Relaxed structures from a DFT study of interstitial O at the coincidence interface of B20 CoSi(001) with bcc Ta(110)

They can include metastable forms and reference structures, such as a clean host or a free molecule. Learned potentials proposed many of the starting structures, and made any amorphous part.

A periodic cell (Co72OSi72Ta60), relaxed in r2SCAN with the first 39 atoms held:
205
Lattice="8.7644 0 0 -4.3822 13.1466 0 -0.8282 -0.6811 22.8936" pbc="T T T"
Ta 6.814 1.23 19.333
Ta 3.39 11.872 19.344
Ta 4.036 1.223 19.433
Ta 3.067 3.836 19.439
Ta -1.591 9.248 19.395
Ta 0.177 3.867 19.543
Ta 2.211 6.533 19.49
Ta -0.606 6.578 19.518
Ta 4.35 9.303 19.473
Ta -2.513 11.923 19.539
Ta 1.364 9.167 19.638
Ta 0.454 11.748 19.551
Ta 1.081 1.313 19.651
Ta 6.048 3.891 19.733
Ta 5.11 6.6 19.804
Co 3.717 -0.098 21.542
Co -0.499 -0.012 21.451
Si -1.279 2.252 21.52
Si 2.817 10.682 21.502
Si -1.36 10.786 21.539
Si 2.891 2.192 21.569
Co 3.928 4.419 21.622
Co 3.657 8.494 21.63
Co -0.564 8.584 21.593
Co -0.596 4.449 21.699
Si 6.008 -0.083 21.807
Si -1.608 6.481 21.771
Si 2.978 6.429 21.852
Si -2.849 8.643 21.866
Si 1.578 -0.127 22.225
Co 5.139 2.089 22.169
Si 1.641 4.307 22.166
Co -3.723 10.828 22.197
Co 0.769 2.182 22.435
Si 5.997 4.259 22.443
Co 0.708 6.452 22.447
Si 1.542 8.58 22.363
Co 0.722 10.879 22.38
Co 5.092 6.525 22.614
Co 8.104 1.855 0.707
Co -0.685 10.581 0.744
Si -4.166 12.86 0.733
Co 3.758 1.871 0.765
Co 3.741 10.614 0.787
Si 0.231 12.846 0.821
Si 0.237 4.095 0.91
Si 4.652 4.062 0.858
Co 3.731 6.166 0.941
Si 0.203 8.46 0.902
Co -0.655 6.245 0.954
Si 4.606 8.474 0.975
Si 5.993 1.875 1.548
Si 1.596 1.889 1.618
Si -2.799 10.655 1.574
Si 1.579 10.665 1.632
Co -1.932 12.794 1.641
Co 6.839 4.016 1.746
Si 1.588 6.257 1.713
Co 2.486 12.798 1.681
Co 2.491 4.017 1.753
Si 5.975 6.266 1.781
Co -1.905 8.42 1.812
Co 2.446 8.41 1.759
Co 0.272 0.582 2.928
Co 4.66 0.585 2.943
Si -0.594 2.701 3.028
Si 3.799 2.708 3.042
Co 4.658 4.927 3.05
Co 0.267 9.359 3.007
Co 4.653 9.362 3.027
Si -0.613 11.493 2.989
Si 3.785 11.501 3.005
Co 0.275 4.941 3.054
Si -0.6 7.102 3.124
Si 3.771 7.091 3.107
Si 2.418 0.541 3.806
Si 6.803 0.545 3.812
Co 1.539 2.765 3.907
Co 5.928 2.763 3.91
Si 2.42 4.892 3.902
Si 6.802 4.887 3.911
Si -1.981 9.3 3.878
Si 2.399 9.295 3.864
Co 1.529 11.549 3.87
Co -2.844 11.553 3.864
Co 1.541 7.134 3.955
Co 5.913 7.135 3.971
Co -0.651 10.631 5.143
Co 3.721 10.631 5.142
Co -0.649 1.862 5.187
Co 3.728 1.86 5.182
Co -0.659 6.218 5.239
Co 3.726 6.219 5.24
Si 0.21 8.465 5.243
Si 4.589 8.469 5.242
Si -4.159 12.875 5.192
Si 0.227 12.884 5.191
Si 0.227 4.083 5.285
Si 4.607 4.079 5.288
Si 5.976 1.915 6.049
Si -2.798 10.668 5.982
Si 1.584 10.668 6.003
Co -1.921 12.843 6.041
Co 2.465 12.824 6.045
Si 1.594 1.92 6.057
Si 1.588 6.272 6.102
Si 5.967 6.274 6.119
Co -1.924 8.395 6.107
Co 2.458 8.415 6.091
Co 2.46 4.039 6.161
Co 6.841 4.049 6.157
Co 0.277 0.6 7.34
Co 4.645 0.612 7.348
Co 0.277 9.34 7.333
Co 4.654 9.361 7.319
Si -0.591 11.524 7.325
Co 0.263 4.976 7.438
Co 4.663 4.973 7.44
Si 3.756 11.479 7.387
Si 3.765 2.728 7.51
Si -0.585 2.755 7.484
Si -0.626 7.084 7.529
Si 3.797 7.136 7.494
Co -2.852 11.534 8.133
Si 2.437 0.553 8.205
Si 6.8 0.553 8.17
Si -1.997 9.286 8.187
Si 2.426 9.302 8.189
Co 1.526 11.57 8.175
Co 5.912 2.746 8.306
Si -1.954 4.919 8.335
Si 2.399 4.922 8.316
Co 1.536 7.142 8.308
Co 1.532 2.794 8.362
Co 5.911 7.191 8.393
Co -0.665 10.631 9.378
Co -0.62 1.813 9.575
Co 3.746 6.243 9.627
Co 3.736 10.554 9.552
Si -4.139 12.782 9.56
Co 3.744 1.809 9.703
Si 0.201 8.486 9.666
Si 4.588 4.041 9.757
Co -0.639 6.185 9.815
Si 0.243 12.825 9.829
Si 0.239 4.04 10.11
Si 4.622 8.483 10.195
Si -2.774 10.638 10.202
Si 1.419 10.639 10.217
Co -1.957 12.664 10.257
Co 2.514 12.723 10.25
Si 1.534 1.714 10.403
Si 6.04 1.713 10.4
Co 2.342 8.529 10.357
Co 2.497 4.025 10.53
Co 6.715 3.954 10.462
Si 5.901 6.241 10.48
Si 1.684 6.348 10.484
Co -1.863 8.565 10.486
Ta 0.304 0.143 12.247
Ta -0.647 10.487 12.199
Ta 3.123 0.123 12.434
Ta -0.82 2.575 12.398
Ta 4.16 5.203 12.358
Ta 0.283 7.793 12.364
Ta 5.968 0.009 12.499
Ta 5.016 2.71 12.507
Ta 3.247 7.685 12.514
Ta 2.187 10.188 12.506
Ta -3.625 10.341 12.533
Ta -1.635 5.189 12.575
Ta 1.15 5.174 12.649
Ta -2.647 7.748 12.645
Ta 2.147 2.693 12.657
O 3.45 11.746 12.711
Ta -2.415 11.802 14.75
Ta 1.098 1.272 14.803
Ta 4.055 1.285 14.818
Ta 6.945 1.302 14.822
Ta 1.304 9.092 14.847
Ta -1.568 9.184 14.811
Ta 0.468 11.742 14.753
Ta 3.419 11.799 14.789
Ta 0.173 3.892 14.909
Ta 3.161 3.942 14.92
Ta 6.046 3.915 14.907
Ta -0.695 6.548 14.892
Ta 2.209 6.52 14.93
Ta 5.127 6.502 14.912
Ta 4.252 9.12 14.88
Ta 2.97 -0.055 17.114
Ta 5.866 -0.055 17.081
Ta 0.093 0.001 17.131
Ta -3.447 10.509 17.142
Ta -0.536 10.51 17.11
Ta -0.839 2.588 17.156
Ta 2.08 2.567 17.182
Ta 5.021 2.622 17.208
Ta 1.198 5.234 17.2
Ta -2.613 7.831 17.214
Ta 0.322 7.887 17.21
Ta 3.247 7.857 17.226
Ta 2.355 10.455 17.172
Ta -1.711 5.21 17.277
Ta 4.164 5.262 17.276

A periodic cell (Co72OSi72Ta60), relaxed in r2SCAN with the first 39 atoms held:
205
Lattice="8.7644 0 0 -4.3822 13.1466 0 -0.8282 -0.6811 22.8936" pbc="T T T"
Ta 6.814 1.23 19.333
Ta 3.39 11.872 19.344
Ta 4.036 1.223 19.433
Ta 3.067 3.836 19.439
Ta -1.591 9.248 19.395
Ta 0.177 3.867 19.543
Ta 2.211 6.533 19.49
Ta -0.606 6.578 19.518
Ta 4.35 9.303 19.473
Ta -2.513 11.923 19.539
Ta 1.364 9.167 19.638
Ta 0.454 11.748 19.551
Ta 1.081 1.313 19.651
Ta 6.048 3.891 19.733
Ta 5.11 6.6 19.804
Co 3.717 -0.098 21.542
Co -0.499 -0.012 21.451
Si -1.279 2.252 21.52
Si 2.817 10.682 21.502
Si -1.36 10.786 21.539
Si 2.891 2.192 21.569
Co 3.928 4.419 21.622
Co 3.657 8.494 21.63
Co -0.564 8.584 21.593
Co -0.596 4.449 21.699
Si 6.008 -0.083 21.807
Si -1.608 6.481 21.771
Si 2.978 6.429 21.852
Si -2.849 8.643 21.866
Si 1.578 -0.127 22.225
Co 5.139 2.089 22.169
Si 1.641 4.307 22.166
Co -3.723 10.828 22.197
Co 0.769 2.182 22.435
Si 5.997 4.259 22.443
Co 0.708 6.452 22.447
Si 1.542 8.58 22.363
Co 0.722 10.879 22.38
Co 5.092 6.525 22.614
Co 8.11 1.849 0.706
Co -0.677 10.576 0.743
Si -4.16 12.856 0.734
Co 3.764 1.866 0.765
Co 3.748 10.609 0.785
Si 0.237 12.842 0.822
Si 0.242 4.088 0.909
Si 4.658 4.054 0.858
Co 3.74 6.158 0.939
Si 0.21 8.454 0.901
Co -0.647 6.238 0.953
Si 4.612 8.47 0.975
Si 6 1.866 1.55
Si 1.603 1.881 1.618
Si -2.79 10.647 1.572
Si 1.587 10.658 1.63
Co -1.924 12.787 1.641
Co 6.847 4.003 1.744
Si 1.597 6.245 1.71
Co 2.494 12.79 1.683
Co 2.5 4.005 1.755
Si 5.984 6.254 1.778
Co -1.896 8.409 1.81
Co 2.456 8.399 1.757
Co 0.285 0.571 2.931
Co 4.671 0.574 2.946
Si -0.583 2.688 3.031
Si 3.81 2.694 3.046
Co 0.281 9.347 3.005
Co 4.667 9.351 3.025
Si -0.6 11.482 2.987
Si 3.798 11.492 3.002
Co 0.29 4.924 3.055
Co 4.671 4.91 3.051
Si -0.587 7.087 3.12
Si 3.784 7.075 3.104
Si 2.431 0.526 3.81
Si 6.815 0.531 3.815
Co 1.554 2.745 3.912
Co 5.942 2.743 3.915
Si 2.435 4.87 3.905
Si 6.815 4.866 3.912
Si -1.964 9.284 3.873
Si 2.414 9.28 3.859
Co -2.829 11.539 3.862
Co 1.543 11.537 3.868
Co 1.558 7.113 3.951
Co 5.929 7.112 3.966
Co -0.629 10.614 5.139
Co 3.739 10.616 5.135
Co -0.633 1.839 5.192
Co 3.744 1.836 5.189
Co -0.636 6.191 5.232
Co 3.748 6.193 5.235
Si 0.234 8.443 5.234
Si 4.611 8.45 5.23
Si -4.141 12.858 5.195
Si 0.244 12.866 5.198
Si 0.246 4.055 5.287
Si 4.622 4.05 5.294
Si -2.775 10.647 5.97
Si 1.603 10.651 5.995
Co -1.902 12.822 6.049
Si 1.614 1.891 6.069
Si 5.991 1.887 6.062
Si 1.613 6.241 6.095
Si 5.988 6.24 6.112
Co -1.898 8.366 6.085
Co 2.484 8.393 6.076
Co 2.48 12.806 6.052
Co 2.48 4.001 6.17
Co 6.863 4.015 6.159
Co 0.31 9.312 7.324
Co 4.682 9.346 7.299
Si -0.566 11.496 7.324
Co 0.297 0.574 7.35
Co 4.653 0.581 7.37
Co 0.296 4.939 7.437
Co 4.686 4.933 7.441
Si 3.781 11.461 7.375
Si -0.561 2.723 7.496
Si 3.774 2.687 7.545
Si -0.597 7.042 7.511
Si 3.831 7.113 7.478
Si -1.948 9.234 8.149
Co -2.829 11.504 8.119
Si 2.456 0.503 8.249
Si 6.81 0.512 8.198
Si 2.472 9.294 8.153
Co 1.552 11.553 8.181
Co 5.931 2.712 8.32
Si -1.928 4.886 8.328
Si 2.421 4.88 8.325
Co 1.569 7.11 8.29
Co 1.554 2.739 8.404
Co 5.948 7.146 8.361
Co -0.621 10.582 9.373
Si -4.142 12.747 9.547
Co -0.616 1.76 9.591
Co 3.782 6.22 9.594
Si 0.24 8.433 9.64
Co 3.777 10.547 9.572
Co 3.737 1.735 9.794
Si 4.624 4.015 9.77
Co -0.588 6.132 9.792
Si 0.234 12.751 9.881
Si 0.283 3.975 10.138
Si -2.743 10.511 10.098
Si 1.471 10.582 10.177
Co 2.405 8.502 10.271
Co -2.006 12.548 10.326
Co 2.525 12.66 10.35
Si 6.058 1.717 10.414
Si 4.636 8.45 10.353
Co -1.841 8.49 10.446
Si 1.503 1.613 10.458
Co 6.756 3.941 10.461
Co 2.547 4.02 10.537
Si 5.948 6.229 10.465
Si 1.735 6.327 10.482
Ta -0.579 10.507 12.211
Ta 0.078 -0.031 12.274
Ta 4.108 5.298 12.334
Ta 0.113 7.636 12.274
Ta -0.825 2.561 12.416
Ta 2.578 10.7 12.395
Ta 3.018 0.109 12.48
Ta 5.837 0.104 12.51
Ta 4.956 2.777 12.482
Ta -3.448 10.433 12.482
Ta -1.672 5.184 12.586
Ta 1.144 5.156 12.633
Ta 3.164 7.844 12.555
Ta 2.102 2.686 12.653
Ta -2.729 7.774 12.662
O 1.25 9.201 12.787
Ta 1.051 1.284 14.803
Ta 4.008 1.318 14.823
Ta 6.901 1.334 14.817
Ta -1.595 9.199 14.836
Ta 1.307 9.178 14.814
Ta -2.431 11.827 14.774
Ta 0.465 11.822 14.786
Ta 3.415 11.871 14.776
Ta 0.144 3.916 14.907
Ta 6.009 3.942 14.91
Ta 3.129 3.97 14.901
Ta 5.077 6.537 14.914
Ta -0.736 6.562 14.888
Ta 2.165 6.553 14.93
Ta 4.245 9.204 14.867
Ta 0.069 0.009 17.119
Ta 2.955 -0.041 17.12
Ta 5.849 -0.022 17.087
Ta -3.447 10.517 17.136
Ta -0.527 10.514 17.109
Ta -0.86 2.604 17.152
Ta 2.057 2.58 17.181
Ta 5 2.648 17.213
Ta 1.179 5.249 17.204
Ta -2.631 7.84 17.218
Ta 0.303 7.89 17.223
Ta 3.223 7.894 17.216
Ta 2.365 10.501 17.161
Ta -1.732 5.218 17.278
Ta 4.134 5.287 17.267

A slab (Co72OSi72Ta60, net moment 0.4 μB), relaxed in r2SCAN with the first 39 atoms held:
205
Lattice="8.7644 0 0 -4.3822 13.1466 0 0 0 33.8" pbc="T T F"
Ta 6.814 1.23 13.277
Ta -1.591 9.248 13.339
Ta 3.39 11.872 13.288
Ta 4.036 1.223 13.378
Ta 3.067 3.836 13.383
Ta 2.211 6.533 13.435
Ta 4.35 9.303 13.417
Ta 0.177 3.867 13.487
Ta -0.606 6.578 13.462
Ta 0.454 11.748 13.495
Ta -2.513 11.923 13.483
Ta 1.081 1.313 13.595
Ta 1.364 9.167 13.582
Ta 6.048 3.891 13.677
Ta 5.11 6.6 13.748
Si 2.817 10.682 15.446
Co 3.883 13.135 15.395
Si 2.891 2.192 15.513
Si 7.485 2.252 15.464
Co -0.564 8.584 15.537
Si -1.36 10.786 15.483
Co -0.665 13.049 15.486
Co -0.596 4.449 15.643
Co 3.928 4.419 15.566
Co 3.657 8.494 15.574
Si -1.608 6.481 15.715
Si 2.978 6.429 15.796
Si -2.849 8.643 15.81
Si 1.626 13.064 15.751
Co 5.139 2.089 16.113
Si 1.641 4.307 16.11
Co 5.041 10.828 16.141
Si -2.804 13.02 16.169
Si 1.542 8.58 16.307
Co 0.722 10.879 16.324
Co 0.769 2.182 16.38
Si 5.997 4.259 16.387
Co 0.708 6.452 16.391
Co 5.092 6.525 16.558
O -0.147 12.224 5.387
Ta 2.758 0.108 6.413
Ta 1.365 13.089 6.419
Ta 4.298 13.122 6.445
Ta -0.873 2.636 6.522
Ta 2.029 2.751 6.496
Ta 0.348 7.863 6.527
Ta -3.458 10.492 6.527
Ta -0.565 10.535 6.463
Ta 4.973 2.647 6.556
Ta 4.131 5.249 6.563
Ta -1.719 5.262 6.561
Ta 1.195 5.302 6.556
Ta 3.277 7.829 6.557
Ta -2.558 7.86 6.557
Ta 2.47 10.43 6.55
Ta 1.039 1.315 8.698
Ta 3.946 1.298 8.723
Ta 6.873 1.314 8.722
Ta -2.467 11.834 8.715
Ta 0.45 11.803 8.748
Ta 3.375 11.814 8.731
Ta 0.173 3.933 8.798
Ta 3.102 3.948 8.818
Ta 6.016 3.943 8.818
Ta -0.689 6.556 8.833
Ta 2.235 6.563 8.836
Ta 5.165 6.551 8.836
Ta -1.57 9.182 8.787
Ta 1.356 9.176 8.769
Ta 4.285 9.171 8.791
Ta 1.457 13.112 11.036
Ta 0.058 0.01 11.055
Ta -0.858 2.608 11.085
Ta 2.06 2.583 11.108
Ta 5.002 2.629 11.143
Ta 1.202 5.243 11.128
Ta -3.443 10.509 11.096
Ta -0.538 10.515 11.074
Ta 2.362 10.473 11.115
Ta -1.443 13.111 11.06
Ta -1.721 5.211 11.213
Ta 4.151 5.276 11.203
Ta 6.151 7.832 11.156
Ta 0.335 7.892 11.151
Ta 3.257 7.875 11.158
Co 7.272 1.153 17.547
Co 2.925 1.188 17.607
Co -1.519 9.894 17.591
Co 2.903 9.937 17.632
Si 3.777 12.169 17.577
Si -0.595 3.413 17.743
Si 3.826 3.376 17.693
Si -0.619 7.78 17.744
Si -0.611 12.158 17.661
Co 2.901 5.479 17.78
Co -1.491 5.571 17.795
Si 3.768 7.794 17.814
Si 5.158 1.189 18.397
Si 5.133 9.979 18.428
Si 0.765 1.192 18.46
Si 0.743 9.974 18.483
Co -2.761 12.104 18.496
Co 1.662 12.099 18.535
Co 1.666 3.324 18.594
Co 6.014 3.324 18.583
Si 0.757 5.583 18.553
Si 5.144 5.581 18.623
Co 1.617 7.734 18.612
Co 6.027 7.738 18.662
Co -0.544 13.03 19.794
Co 3.818 13.032 19.776
Si 2.972 2.007 19.886
Si 7.339 2.008 19.871
Co 3.827 4.236 19.881
Co -0.544 4.252 19.885
Si 2.943 6.41 19.946
Co -0.569 8.679 19.861
Co 3.835 8.68 19.879
Si -1.445 10.803 19.858
Si 2.959 10.806 19.879
Si -1.42 6.422 19.965
Co 0.711 2.057 20.743
Si 1.593 4.203 20.737
Si 5.977 4.197 20.741
Si -2.805 8.624 20.75
Si 1.574 8.612 20.73
Co 0.704 10.852 20.74
Co 5.095 10.861 20.747
Si -2.793 12.981 20.669
Si 1.587 12.987 20.679
Co 5.102 2.063 20.753
Co 0.715 6.462 20.801
Co 5.083 6.466 20.808
Co 2.904 1.144 22.028
Co 7.289 1.149 22.028
Co -1.478 9.942 22.04
Co 2.899 9.935 22.033
Si -0.6 3.382 22.104
Si 3.781 3.383 22.106
Co -1.482 5.533 22.068
Co 2.903 5.533 22.07
Si -0.608 7.793 22.111
Si 3.77 7.79 22.117
Si -0.606 12.167 22.072
Si 3.776 12.17 22.074
Si 0.768 1.201 22.893
Si 5.151 1.201 22.895
Si 0.767 5.588 22.926
Si 5.148 5.587 22.93
Si 0.761 9.982 22.901
Si 5.142 9.985 22.901
Co -2.747 12.119 22.948
Co 1.635 12.117 22.946
Co 1.634 3.343 22.969
Co 6.018 3.343 22.972
Co 1.631 7.742 22.975
Co 6.016 7.742 22.978
Co -0.545 4.275 24.247
Co 3.837 4.273 24.249
Co -0.547 8.669 24.245
Co 3.836 8.67 24.244
Co -0.547 13.043 24.226
Co 3.836 13.042 24.229
Si 2.947 2.029 24.304
Si 7.33 2.029 24.305
Si -1.437 6.42 24.321
Si 2.945 6.419 24.32
Si -1.439 10.806 24.305
Si 2.944 10.806 24.303
Co 0.699 2.057 25.129
Co 5.081 2.056 25.129
Si 1.581 4.211 25.129
Si 5.963 4.211 25.131
Co 0.698 6.443 25.142
Co 5.08 6.443 25.143
Si -2.805 8.601 25.13
Si 1.577 8.601 25.128
Co 0.697 10.83 25.128
Co 5.079 10.829 25.129
Si -2.803 12.98 25.114
Si 1.58 12.979 25.114
Co 2.94 1.126 26.406
Co 7.323 1.126 26.406
Co -1.442 5.51 26.419
Co 2.94 5.51 26.418
Co -1.444 9.898 26.41
Co 2.938 9.898 26.409
Si -0.57 3.36 26.674
Si 3.812 3.36 26.674
Si -0.573 7.75 26.678
Si 3.809 7.75 26.678
Si -0.571 12.13 26.671
Si 3.812 12.13 26.67
Co -2.765 12.071 27.244
Co 1.618 12.071 27.244
Si 0.798 1.129 27.291
Si 5.18 1.128 27.291
Co 1.618 3.301 27.251
Co 6 3.3 27.251
Si 0.798 5.511 27.302
Si 5.18 5.511 27.302
Co 1.615 7.689 27.253
Co 5.997 7.689 27.254
Si 0.796 9.9 27.294
Si 5.178 9.899 27.294

A slab (Co72OSi72Ta60, net moment 0.5 μB), relaxed in r2SCAN with the first 39 atoms held:
205
Lattice="8.7644 0 0 -4.3822 13.1466 0 0 0 33.8" pbc="T T F"
Ta 6.814 1.23 13.277
Ta -1.591 9.248 13.339
Ta 3.39 11.872 13.288
Ta 4.036 1.223 13.378
Ta 3.067 3.836 13.383
Ta 2.211 6.533 13.435
Ta 4.35 9.303 13.417
Ta 0.177 3.867 13.487
Ta -0.606 6.578 13.462
Ta 0.454 11.748 13.495
Ta -2.513 11.923 13.483
Ta 1.081 1.313 13.595
Ta 1.364 9.167 13.582
Ta 6.048 3.891 13.677
Ta 5.11 6.6 13.748
Si 2.817 10.682 15.446
Co 3.883 13.135 15.395
Si 2.891 2.192 15.513
Si 7.485 2.252 15.464
Co -0.564 8.584 15.537
Si -1.36 10.786 15.483
Co -0.665 13.049 15.486
Co -0.596 4.449 15.643
Co 3.928 4.419 15.566
Co 3.657 8.494 15.574
Si -1.608 6.481 15.715
Si 2.978 6.429 15.796
Si -2.849 8.643 15.81
Si 1.626 13.064 15.751
Co 5.139 2.089 16.113
Si 1.641 4.307 16.11
Co 5.041 10.828 16.141
Si -2.804 13.02 16.169
Si 1.542 8.58 16.307
Co 0.722 10.879 16.324
Co 0.769 2.182 16.38
Si 5.997 4.259 16.387
Co 0.708 6.452 16.391
Co 5.092 6.525 16.558
Ta -0.846 2.618 6.53
Ta 2.089 2.629 6.533
Ta 5 2.623 6.531
Ta 1.207 5.245 6.548
Ta 0.322 7.849 6.54
Ta -2.589 7.856 6.545
Ta 3.244 7.857 6.549
Ta -3.473 10.479 6.513
Ta -0.552 10.477 6.516
Ta 2.38 10.5 6.518
Ta -4.352 13.118 6.504
Ta -1.418 13.131 6.51
Ta 1.497 13.141 6.5
Ta -1.716 5.246 6.554
Ta 4.13 5.24 6.557
Ta 1.063 1.302 8.743
Ta 6.898 1.306 8.749
Ta -2.45 11.814 8.743
Ta 0.468 11.802 8.738
Ta 3.978 1.3 8.765
Ta 0.182 3.928 8.794
Ta 3.11 3.935 8.812
Ta 6.023 3.94 8.811
Ta -0.698 6.549 8.825
Ta 5.152 6.55 8.819
Ta 2.227 6.555 8.81
Ta -1.571 9.176 8.78
Ta 1.354 9.173 8.77
Ta 4.276 9.165 8.78
Ta 3.396 11.804 8.752
Ta 1.461 13.112 11.041
Ta 0.066 0.011 11.067
Ta -0.854 2.618 11.086
Ta 2.064 2.586 11.112
Ta 5.007 2.639 11.148
Ta 1.203 5.245 11.127
Ta 3.254 7.87 11.148
Ta -3.452 10.501 11.089
Ta -0.535 10.509 11.072
Ta 2.36 10.469 11.108
Ta -1.434 13.107 11.076
Ta -1.719 5.216 11.205
Ta 4.151 5.276 11.194
Ta 6.152 7.824 11.152
Ta 0.334 7.882 11.151
Co 7.272 1.153 17.548
Co 2.925 1.187 17.607
Co -1.519 9.894 17.591
Co 2.903 9.937 17.632
Si 3.777 12.169 17.578
Si -0.595 3.413 17.743
Si 3.827 3.376 17.693
Si -0.619 7.78 17.744
Si -0.611 12.158 17.661
Co 2.901 5.479 17.78
Co -1.491 5.571 17.794
Si 3.768 7.795 17.814
Si 5.159 1.189 18.397
Si 5.132 9.98 18.429
Si 0.764 1.192 18.46
Si 0.743 9.974 18.483
Co -2.761 12.104 18.497
Co 1.662 12.099 18.534
Co 1.666 3.324 18.594
Co 6.015 3.324 18.582
Si 0.758 5.583 18.553
Si 5.144 5.581 18.623
Co 1.617 7.735 18.612
Co 6.027 7.738 18.661
Co -0.542 13.029 19.794
Co 3.817 13.032 19.777
Si 2.973 2.007 19.884
Si 7.34 2.008 19.872
Co 3.828 4.236 19.881
Co -0.543 4.251 19.884
Si 2.942 6.41 19.945
Co -0.57 8.68 19.861
Co 3.833 8.681 19.88
Si -1.445 10.803 19.859
Si 2.957 10.807 19.881
Si -1.42 6.422 19.965
Co 0.714 2.058 20.743
Si 1.595 4.201 20.738
Si 5.978 4.197 20.741
Si -2.805 8.625 20.748
Si 1.572 8.614 20.73
Co 0.705 10.852 20.741
Co 5.094 10.861 20.746
Si -2.793 12.981 20.667
Si 1.587 12.986 20.682
Co 5.103 2.063 20.751
Co 0.715 6.46 20.8
Co 5.083 6.466 20.807
Co 2.901 1.144 22.023
Co 7.29 1.148 22.027
Co -1.479 9.943 22.043
Co 2.892 9.941 22.038
Si -0.595 3.382 22.103
Si 3.781 3.38 22.108
Co -1.48 5.532 22.067
Co 2.903 5.531 22.07
Si -0.609 7.794 22.109
Si 3.767 7.791 22.112
Si -0.608 12.165 22.067
Si 3.773 12.169 22.08
Si 0.772 1.199 22.895
Si 5.154 1.207 22.892
Si 0.769 5.587 22.925
Si 5.147 5.585 22.927
Si 0.755 9.988 22.913
Si 5.139 9.986 22.898
Co -2.744 12.12 22.941
Co 1.639 3.339 22.973
Co 6.021 3.345 22.972
Co 1.627 7.74 22.968
Co 6.016 7.742 22.972
Co 1.626 12.11 22.966
Co -0.538 4.28 24.243
Co -0.536 8.673 24.244
Co 3.822 8.668 24.231
Co -0.54 13.048 24.2
Co 3.842 13.045 24.23
Si 2.946 2.015 24.332
Si 7.341 2.032 24.294
Co 3.835 4.27 24.25
Si -1.434 6.423 24.316
Si 2.943 6.418 24.316
Si -1.431 10.815 24.315
Si 2.93 10.812 24.317
Co 0.714 2.052 25.127
Co 5.079 2.066 25.129
Si 1.586 4.21 25.13
Si 5.967 4.22 25.123
Co 5.074 6.439 25.133
Co 0.701 6.452 25.148
Si -2.826 8.59 25.112
Si 1.589 8.599 25.112
Co 5.074 10.825 25.111
Si -2.78 12.976 25.114
Si 1.566 13.001 25.13
Co 0.674 10.867 25.22
Co 7.349 1.156 26.392
Co -1.435 5.518 26.412
Co 2.94 5.511 26.417
Co -1.488 9.855 26.378
Co 2.904 9.909 26.409
Co 2.994 1.06 26.474
Si 3.832 12.148 26.601
Si -0.551 3.375 26.664
Si 3.831 3.36 26.698
Si -0.586 7.739 26.696
Si 3.796 7.763 26.668
Si -0.564 11.998 26.974
Co 1.635 3.294 27.25
Co 6.027 3.34 27.243
Co 5.979 7.683 27.239
Co -2.784 12.052 27.228
Si 0.817 1.124 27.286
Si 5.227 1.203 27.299
Si 0.802 5.509 27.302
Si 5.181 5.518 27.294
Co 1.611 7.688 27.272
Si 0.773 9.831 27.326
Si 5.139 9.888 27.276
Co 1.728 12.183 27.294
O 0.342 11.172 28.325
